Relaxed point defects in SnCd4Mg10Te16 (Pma2)

Each is one defect in a periodic cell, named by the atoms that it adds and removes. Nearby atoms may have rearranged, and its site needn't be the most stable one. Unless it was free, the lattice is the bulk crystal's, which may come from another functional.

One interstitial Ag atom (AgCd8Mg20Sn2Te32), relaxed in r2SCAN+rVV10 with the lattice free:
63
Lattice="-9.1271 0 0 -18.2542 0.0027 -12.8574 -18.2543 -18.2138 0.0038" pbc="T T T"
Sn -34.223 -15.953 -12.812
Cd -34.223 -11.263 -12.772
Cd -29.659 -6.792 -12.764
Sn -20.532 -2.285 -12.636
Te -27.077 -2.262 -11.39
Te -23.114 -2.262 -11.39
Te -40.982 -15.932 -11.213
Te -36.591 -15.932 -11.213
Te -31.919 -11.347 -11.171
Te -27.399 -11.347 -11.171
Te -27.336 -6.775 -11.199
Te -22.856 -6.775 -11.199
Mg -22.826 -4.451 -9.662
Mg -18.238 -4.451 -9.662
Mg -22.837 -0.083 -9.674
Mg -18.227 -0.083 -9.674
Mg -31.95 -13.635 -9.599
Mg -27.369 -13.635 -9.599
Mg -27.377 -9.041 -9.606
Mg -22.814 -9.041 -9.606
Te -38.786 -18.201 -8.098
Te -20.532 -4.472 -8.068
Te -34.223 -18.197 -8.045
Te -29.659 -13.662 -8.005
Te -25.096 -13.66 -7.995
Te -25.096 -9.064 -8.01
Te -20.532 -9.047 -8.008
Te -15.968 -4.508 -8.033
Mg -29.659 -15.966 -6.424
Mg -25.096 -15.949 -6.398
Mg -25.096 -11.351 -6.433
Mg -20.532 -11.346 -6.433
Mg -15.968 -6.773 -6.413
Mg -20.532 -6.735 -6.437
Mg -15.968 -2.247 -6.42
Mg -11.405 -2.227 -6.418
Te -31.932 -15.996 -4.802
Te -27.386 -15.996 -4.802
Te -22.819 -11.324 -4.838
Te -18.245 -11.325 -4.838
Te -18.26 -6.784 -4.823
Te -13.677 -6.784 -4.823
Te -13.692 -2.207 -4.831
Te -9.118 -2.207 -4.831
Cd -22.727 -13.646 -3.246
Cd -18.337 -13.646 -3.246
Mg -18.251 -9.055 -3.216
Mg -13.686 -9.055 -3.216
Cd -18.079 -4.503 -3.159
Cd -13.858 -4.503 -3.159
Mg -9.05 -0.013 -3.125
Mg -4.633 -0.013 -3.125
Te -15.969 -13.595 -1.603
Te -15.969 -9.039 -1.632
Te -11.405 -9.036 -1.631
Te -11.405 -4.503 -1.602
Te -11.405 -0.083 -1.591
Te -20.532 -13.69 -1.545
Te -6.841 -4.191 -1.415
Te -6.841 -0.146 -1.417
Ag -20.532 -16.01 -0.059
Cd -6.841 -6.638 -0.106
Cd -20.532 -11.346 -0.024
